Relaxed surfaces of BaGe (Cmcm)

Miller indices refer to the conventional cell with roughly a = 5.0 Å, b = 11.9 Å, c = 4.3 Å. A slab's termination, or an adsorbate's site, needn't be the most stable one. Unless it was free, the lattice is the bulk crystal's, which may come from another functional.

A (111) slab (10 Ba and 10 Ge atoms), relaxed in r2SCAN+rVV10:
20
Lattice="6.4961 0 0 1.9691 6.3293 0 0 0 29.5858" pbc="T T F"
Ba 2.491 3.312 7.995
Ge 0.788 0.452 8.208
Ba 6.003 5.764 8.741
Ge 5.847 2.335 9.095
Ge 7.221 3.376 11.049
Ba 2.584 6.26 11.393
Ba 4.003 2.357 11.944
Ge 5.839 5.282 12.227
Ge 7.21 6.31 14.228
Ba 7.024 2.896 14.443
Ba 3.999 5.275 15.142
Ge 3.813 1.861 15.358
Ge 5.184 2.889 17.359
Ba 7.02 5.814 17.641
Ba 1.943 1.91 18.193
Ge 3.802 4.795 18.537
Ge 5.176 5.835 20.491
Ba 5.02 2.406 20.845
Ge 1.769 1.389 21.378
Ba 2.036 4.859 21.591

A (010) slab (6 Ba and 6 Ge atoms), relaxed in r2SCAN+rVV10:
12
Lattice="4.2843 0 0 0 5.0579 0 0 0 31.0629" pbc="T T F"
Ba 3.213 0 7.9
Ge 1.071 2.529 8.779
Ge 3.213 2.529 10.31
Ba 1.071 0 11.198
Ba 3.213 2.529 13.885
Ge 1.071 0 14.763
Ge 3.213 0 16.3
Ba 1.071 2.529 17.178
Ba 3.213 0 19.865
Ge 1.071 2.529 20.753
Ge 3.213 2.529 22.284
Ba 1.071 0 23.163

A (112) slab (14 Ba and 14 Ge atoms), relaxed in r2SCAN+rVV10:
28
Lattice="6.4961 0 0 -2.5579 10.2556 0 0 0 28.8879" pbc="T T F"
Ba -2.035 8.828 7.871
Ge 1.261 7.755 8.597
Ge 0.684 1.749 9.033
Ba 3.956 0.723 9.213
Ba 2.355 4.611 9.424
Ge -0.699 3.273 10.454
Ge 2.66 7.993 10.676
Ba -0.585 6.658 11.16
Ba 0.604 0.313 11.934
Ge 1.307 9.387 12.39
Ge 0.721 3.735 12.569
Ba 3.974 2.48 13.154
Ba 2.506 6.434 13.708
Ge -0.677 5.203 14.255
Ge 2.646 9.768 14.633
Ba -0.537 8.538 15.18
Ba 0.553 2.236 15.734
Ge 3.806 0.981 16.319
Ge 0.662 5.585 16.498
Ba 3.923 4.403 16.954
Ba 2.554 8.314 17.728
Ge -0.691 6.978 18.212
Ge 5.226 1.443 18.434
Ba 2.171 0.105 19.464
Ba 0.571 3.993 19.675
Ge 3.843 2.967 19.855
Ge 0.708 7.216 20.291
Ba 4.004 6.143 21.016

A (221) slab (14 Ba and 14 Ge atoms), relaxed in r2SCAN+rVV10:
28
Lattice="6.4961 0 0 1.9691 9.7533 0 0 0 30.0216" pbc="T T F"
Ba 0.314 1.171 7.932
Ge 7.211 8.384 8.941
Ge 3.756 0.696 9.226
Ba 4.003 7.626 9.753
Ba 7.026 5.187 9.903
Ge 5.189 2.352 10.634
Ge 3.824 4.543 11.148
Ba 2.008 1.695 11.865
Ba 7.103 8.966 12.116
Ge 5.269 6.099 12.709
Ge 3.864 8.269 13.21
Ba 2.039 5.448 13.911
Ba 5.057 2.961 14.008
Ge 3.266 0.119 14.785
Ge 1.849 2.271 15.237
Ba 2.027 9.182 16.014
Ba 5.046 6.695 16.111
Ge 3.221 3.875 16.811
Ge 1.816 6.044 17.313
Ba 6.478 3.177 17.906
Ba 3.108 0.695 18.157
Ge 3.261 7.6 18.874
Ge 6.423 0.038 19.388
Ba 6.555 6.957 20.119
Ba 3.082 4.517 20.268
Ge 1.36 1.694 20.796
Ge 6.37 3.759 21.08
Ba 4.801 1.219 22.089

A (131) slab (12 Ba and 12 Ge atoms), relaxed in r2SCAN+rVV10:
24
Lattice="6.6286 0 0 0.8394 7.7363 0 0 0 29.2673" pbc="T T F"
Ba 5.901 2.941 7.892
Ge 2.642 3.561 8.55
Ge 4.107 5.637 8.478
Ba 0.817 6.384 8.624
Ba 3.153 0.755 10.322
Ge 1.198 3.676 10.729
Ge 6.455 1.442 10.946
Ba 4.541 4.349 11.406
Ba 1.239 6.445 12.932
Ge 5.078 1.559 13.217
Ge 4.54 7.105 13.522
Ba 1.761 2.263 13.767
Ba 5.119 4.368 15.5
Ge 3.179 7.262 15.745
Ge 1.801 5.072 16.05
Ba 5.64 0.187 16.335
Ba 2.338 2.282 17.861
Ge 7.053 5.19 18.322
Ge 5.682 2.955 18.538
Ba 3.727 5.876 18.946
Ba 6.062 0.247 20.644
Ge 4.238 3.07 20.718
Ge 2.772 0.994 20.789
Ba 0.978 3.691 21.376

A (132) slab (14 Ba and 14 Ge atoms), relaxed in r2SCAN+rVV10:
28
Lattice="7.7817 0 0 2.1353 9.4236 0 0 0 27.8699" pbc="T T F"
Ba 6.5 6.881 7.936
Ge 6.009 3.77 8.656
Ba 7.397 0.973 9.3
Ge 8.244 4.411 9.403
Ba 3.235 2.413 9.501
Ge 4.465 8.529 9.95
Ge 6.841 8.779 10.869
Ba 1.746 6.731 11.331
Ba 5.623 5.536 11.368
Ge 8.427 3.383 11.731
Ge 3.001 3.823 12.714
Ba 2.03 0.503 12.931
Ba 5.699 1.785 13.085
Ge 6.883 7.887 13.382
Ge 9.182 8.288 14.488
Ba 8.231 4.966 14.785
Ba 4.118 6.248 14.939
Ge 3.147 2.928 15.155
Ge 5.503 3.368 16.139
Ba 4.401 0.02 16.539
Ba 0.525 1.216 16.502
Ge 9.224 7.396 17.001
Ge 3.818 7.646 17.92
Ba 2.912 4.339 18.369
Ge 5.685 2.34 18.467
Ba 6.532 5.778 18.57
Ge 7.92 2.982 19.214
Ba 9.564 9.294 19.934

A (331) slab (16 Ba and 16 Ge atoms), relaxed in r2SCAN+rVV10:
32
Lattice="6.4961 0 0 1.9691 13.6712 0 0 0 28.4639" pbc="T T F"
Ba 0.338 1.79 8.002
Ge 3.768 1.5 9.313
Ba 6.738 6.004 9.36
Ge 7.234 13.09 9.363
Ba 4.031 12.443 10.258
Ge 5.133 3.383 10.477
Ge 3.691 5.609 10.667
Ba 7.072 10.089 10.797
Ba 1.976 2.881 11.787
Ge 5.208 7.381 11.923
Ge 3.866 9.608 12.107
Ba 5.13 0.486 12.398
Ba 1.988 6.933 13.251
Ge 5.317 11.378 13.409
Ge 3.883 13.585 13.557
Ba 5.003 4.473 13.738
Ba 2.082 10.903 14.726
Ge 3.202 1.792 14.907
Ge 1.767 3.998 15.055
Ba 5.097 8.444 15.213
Ba 6.481 1.219 16.066
Ge 3.219 5.769 16.356
Ge 1.877 7.996 16.541
Ba 5.109 12.495 16.677
Ba 6.509 5.288 17.666
Ge 3.394 9.767 17.797
Ge 1.952 11.993 17.987
Ba 3.054 2.933 18.206
Ge 6.347 2.286 19.101
Ba 6.843 9.372 19.104
Ge 1.348 0.205 19.151
Ba 6.747 13.586 20.462

A (110) slab (6 Ba and 6 Ge atoms), relaxed in r2SCAN+rVV10:
12
Lattice="4.2843 0 0 0 6.4961 0 0 0 28.4937" pbc="T T F"
Ba 3.213 6.185 7.912
Ge 3.213 2.722 9.265
Ge 1.071 1.285 9.885
Ba 1.071 4.483 11.251
Ba 3.213 1.43 12.552
Ge 3.213 4.647 13.962
Ge 1.071 3.229 14.532
Ba 1.071 6.446 15.941
Ba 3.213 3.393 17.243
Ge 3.213 0.095 18.609
Ge 1.071 5.154 19.228
Ba 1.071 1.691 20.582

A (112) slab (14 Ba and 14 Ge atoms), relaxed in r2SCAN+rVV10:
28
Lattice="6.4961 0 0 -2.5579 10.2556 0 0 0 29.1738" pbc="T T F"
Ge 1.013 0.08 8.307
Ba 1.728 8.932 8.317
Ba 2.618 2.82 8.864
Ge 5.951 1.469 9.625
Ge 2.688 6.04 9.964
Ba -0.496 4.875 10.318
Ba -1.878 8.69 11.046
Ge 1.364 7.546 11.546
Ge 0.755 1.93 11.781
Ba 4.016 0.632 12.264
Ba 2.561 4.602 12.965
Ge -0.66 3.4 13.452
Ge 2.686 7.966 13.776
Ba -0.517 6.697 14.33
Ba 0.517 0.462 14.844
Ge 1.252 9.448 15.398
Ge 0.66 3.759 15.722
Ba 3.935 2.557 16.208
Ba 2.48 6.527 16.91
Ge -0.755 5.229 17.393
Ge 2.575 9.868 17.628
Ba -0.679 8.724 18.128
Ba 0.496 2.284 18.856
Ge 3.808 1.119 19.209
Ge 0.545 5.69 19.548
Ba 3.878 4.339 20.31
Ge -1.013 7.079 20.867
Ba 2.21 8.483 20.857

A (150) slab (14 Ba and 14 Ge atoms), relaxed in r2SCAN+rVV10:
28
Lattice="4.2843 0 0 0 13.9891 0 0 0 30.171" pbc="T T F"
Ge 3.213 9.473 8.123
Ba 1.071 11.973 8.184
Ba 3.213 6.299 8.623
Ge 1.071 8.761 9.472
Ge 3.213 13.815 10.147
Ba 1.071 2.43 10.189
Ba 3.213 10.561 11.353
Ge 1.071 13.178 11.518
Ge 3.213 4.379 12.048
Ba 1.071 7.051 12.459
Ba 3.213 1.098 13.343
Ge 1.071 3.725 13.456
Ge 3.213 8.937 14.409
Ba 1.071 11.605 14.793
Ba 3.213 5.589 15.378
Ge 1.071 8.257 15.762
Ge 3.213 13.469 16.715
Ba 1.071 2.107 16.828
Ba 3.213 10.143 17.712
Ge 1.071 12.815 18.123
Ge 3.213 4.016 18.653
Ba 1.071 6.633 18.818
Ba 3.213 0.775 19.982
Ge 1.071 3.379 20.024
Ge 3.213 8.433 20.699
Ba 1.071 10.895 21.548
Ba 3.213 5.221 21.987
Ge 1.071 7.721 22.048

A (120) slab (14 Ba and 14 Ge atoms), relaxed in r2SCAN+rVV10:
28
Lattice="4.2843 0 0 0 15.6698 0 0 0 29.1235" pbc="T T F"
Ba 3.213 9.849 8.007
Ge 3.213 13.072 8.439
Ba 1.071 15.43 9.365
Ge 1.071 11.956 9.465
Ba 3.213 3.927 9.682
Ge 3.213 7.136 10.303
Ge 1.071 5.932 11.293
Ba 1.071 9.374 11.624
Ba 3.213 13.129 11.848
Ge 3.213 1.049 11.917
Ge 1.071 15.548 12.933
Ba 1.071 3.25 13.557
Ba 3.213 6.884 13.766
Ge 3.213 10.366 14.06
Ge 1.071 9.225 15.063
Ba 1.071 12.708 15.358
Ba 3.213 0.671 15.566
Ge 3.213 4.044 16.19
Ge 1.071 2.873 17.206
Ba 1.071 6.463 17.276
Ba 3.213 10.217 17.499
Ge 3.213 13.659 17.83
Ge 1.071 12.455 18.821
Ba 1.071 15.665 19.442
Ge 3.213 7.635 19.659
Ba 3.213 4.161 19.759
Ge 1.071 6.519 20.684
Ba 1.071 9.742 21.117

A (100) slab (12 Ba and 12 Ge atoms), relaxed in r2SCAN+rVV10:
24
Lattice="4.2843 0 0 0 11.9672 0 0 0 28.4448" pbc="T T F"
Ba 1.071 4.099 7.805
Ba 3.213 7.868 7.805
Ge 1.071 0.704 8.339
Ge 3.213 11.263 8.339
Ge 3.213 5.211 10.136
Ge 1.071 6.756 10.136
Ba 3.213 1.71 10.695
Ba 1.071 10.258 10.695
Ba 1.071 4.332 12.782
Ba 3.213 7.636 12.782
Ge 1.071 0.768 13.202
Ge 3.213 11.2 13.202
Ge 3.213 5.216 15.243
Ge 1.071 6.751 15.243
Ba 3.213 1.652 15.663
Ba 1.071 10.315 15.663
Ba 1.071 4.274 17.75
Ba 3.213 7.693 17.75
Ge 1.071 0.773 18.309
Ge 3.213 11.195 18.309
Ge 3.213 5.279 20.106
Ge 1.071 6.688 20.106
Ba 3.213 1.885 20.64
Ba 1.071 10.082 20.64

A (241) slab (14 Ba and 14 Ge atoms), relaxed in r2SCAN+rVV10:
28
Lattice="7.7817 0 0 -3.0738 9.4634 0 0 0 27.066" pbc="T T F"
Ba 4.125 3.856 7.839
Ge 1.447 1.98 8.497
Ba -1.906 8.203 8.529
Ge 3.681 0.835 8.645
Ba 1.696 7.317 9.619
Ge -0.953 5.158 9.927
Ge 1.454 3.998 10.043
Ba 6.53 1.73 10.315
Ba 2.475 1.006 11.635
Ge -0.962 7.086 11.736
Ge 4.45 8.238 11.694
Ba 4.185 4.845 12.082
Ba 0.084 4.158 13.163
Ge 7.514 0.691 13.524
Ge 5.244 1.926 13.542
Ba 1.818 7.922 13.902
Ba -2.283 7.235 14.984
Ge 2.864 4.994 15.33
Ba 2.501 1.61 15.431
Ge 5.234 3.842 15.372
Ba 6.228 0.886 16.751
Ge 0.448 8.082 17.023
Ge 2.855 6.922 17.139
Ba 0.206 4.763 17.447
Ge 1.295 1.782 18.421
Ba 3.808 3.876 18.536
Ge 3.529 0.637 18.569
Ba -2.223 8.224 19.226

A (130) slab (10 Ba and 10 Ge atoms), relaxed in r2SCAN+rVV10:
20
Lattice="4.2843 0 0 0 9.6625 0 0 0 29.5364" pbc="T T F"
Ba 3.213 9.246 8.022
Ge 3.213 2.777 8.132
Ba 1.071 5.2 8.598
Ge 1.071 1.832 9.325
Ge 3.213 6.783 10.879
Ba 3.213 3.305 11.493
Ba 1.071 9.285 11.884
Ge 1.071 5.848 12.109
Ge 3.213 1.014 14.176
Ba 3.213 7.202 14.418
Ba 1.071 3.525 15.118
Ge 1.071 0.05 15.36
Ge 3.213 4.879 17.427
Ba 3.213 1.442 17.652
Ba 1.071 7.422 18.044
Ge 1.071 3.943 18.657
Ge 3.213 8.894 20.211
Ba 3.213 5.527 20.938
Ge 1.071 7.95 21.405
Ba 1.071 1.481 21.514
